Relaxed point defects in BiTiRuO6 (P312)

Each is one defect in a periodic cell, named by the atoms that it adds and removes. Nearby atoms may have rearranged, and its site needn't be the most stable one. Unless it was free, the lattice is the bulk crystal's, which may come from another functional.

One interstitial H atom (Bi2HO12Ru2Ti2, net moment 1 μB), relaxed in r2SCAN with the lattice free:
19
Lattice="0.0141 -0.0026 9.8576 2.5297 -4.4861 -9.8527 5.182 0.0435 9.8649" pbc="T T T"
O 4.397 -4.369 -3.494
O 1.561 -2.759 -3.508
O 5.735 -4.373 -1.382
O 3.511 -2.663 -1.288
Bi 2.53 -4.374 -0.039
Ru 5.071 -3.042 2.427
Ti 2.372 -1.45 2.572
O 3.437 -2.847 3.459
Bi 7.625 -4.384 4.9
O 4.156 -1.567 6.343
Ti 2.523 -1.372 7.347
Ru 5.124 -2.88 7.431
O 6.083 -1.559 8.48
H 3.885 -2.08 10.228
O 4.124 -1.652 11.084
O 1.825 -0.046 11.199
O 6.719 -2.828 11.278
O 6.018 -1.573 13.403
O 3.262 -0.038 13.394

One O vacancy (Bi8O47Ru8Ti8, net moment 2 μB), relaxed in r2SCAN:
71
Lattice="5.1418 -8.9058 0 5.1418 8.9058 0 2.5709 -4.4529 9.9112" pbc="T T T"
Bi 5.111 0.018 0.021
O 9.321 -1.599 1.309
O 9.312 1.665 1.336
O 6.761 -6.23 1.356
O 4.471 -4.422 1.414
O 6.791 -2.788 1.355
O 1.681 -2.739 1.387
O 4.158 -1.584 1.359
O 7.001 0.048 1.368
O 4.241 1.675 1.367
O 6.793 2.873 1.37
O 4.448 4.506 1.367
Ti 7.692 -1.48 2.384
Ru 7.726 1.514 2.429
Ti 5.153 2.997 2.372
Ru 5.153 6.01 2.419
Ti 5.163 -5.929 2.526
Ru 5.142 -2.953 2.464
Ru 2.6 1.576 2.541
Ti 2.763 -1.706 2.658
O 0.949 -1.494 3.401
O 3.221 -0.025 3.43
O 3.525 -6.077 3.526
O 5.97 -4.495 3.479
O 8.701 -2.734 3.502
O 6.086 -1.623 3.529
O 8.387 0.041 3.496
O 6.132 1.71 3.531
O 5.821 4.543 3.489
O 6.022 -7.306 3.553
O 3.596 2.796 3.601
O 3.54 -2.942 3.716
Bi 7.728 -4.404 4.942
Bi 10.24 0.01 4.872
Bi 5.237 0.054 4.929
Bi 7.617 4.342 4.986
O 6.762 -11.684 6.298
O 7.034 -8.842 6.295
O 4.424 -4.427 6.334
O 9.326 -1.716 6.339
O 4.236 -1.58 6.341
O 7.048 -0.041 6.333
O 9.303 1.658 6.338
O 9.334 -7.247 6.356
O 6.765 -6.015 6.351
O 9.677 -4.463 6.407
O 6.757 -2.856 6.38
O 6.721 2.713 6.358
Ti 7.721 -10.332 7.332
Ru 7.694 -7.387 7.405
Ti 5.109 -5.91 7.394
Ru 5.109 -2.959 7.423
Ru 10.315 -2.937 7.422
Ru 7.708 1.446 7.434
Ti 10.258 -5.971 7.454
Ti 7.716 -1.529 7.461
O 3.468 -2.778 8.444
O 6.095 -10.499 8.455
O 8.358 -8.865 8.47
O 6.076 -7.232 8.466
O 8.658 -6.094 8.511
O 11.092 -4.445 8.542
O 8.711 -2.811 8.515
O 6.084 -1.659 8.502
O 8.413 -0.019 8.49
O 6.081 1.582 8.52
O 8.6 2.814 8.472
O 5.698 -4.432 8.551
Bi 12.795 -4.407 9.821
Bi 5.19 -8.866 9.897
Bi 10.26 -8.889 9.896
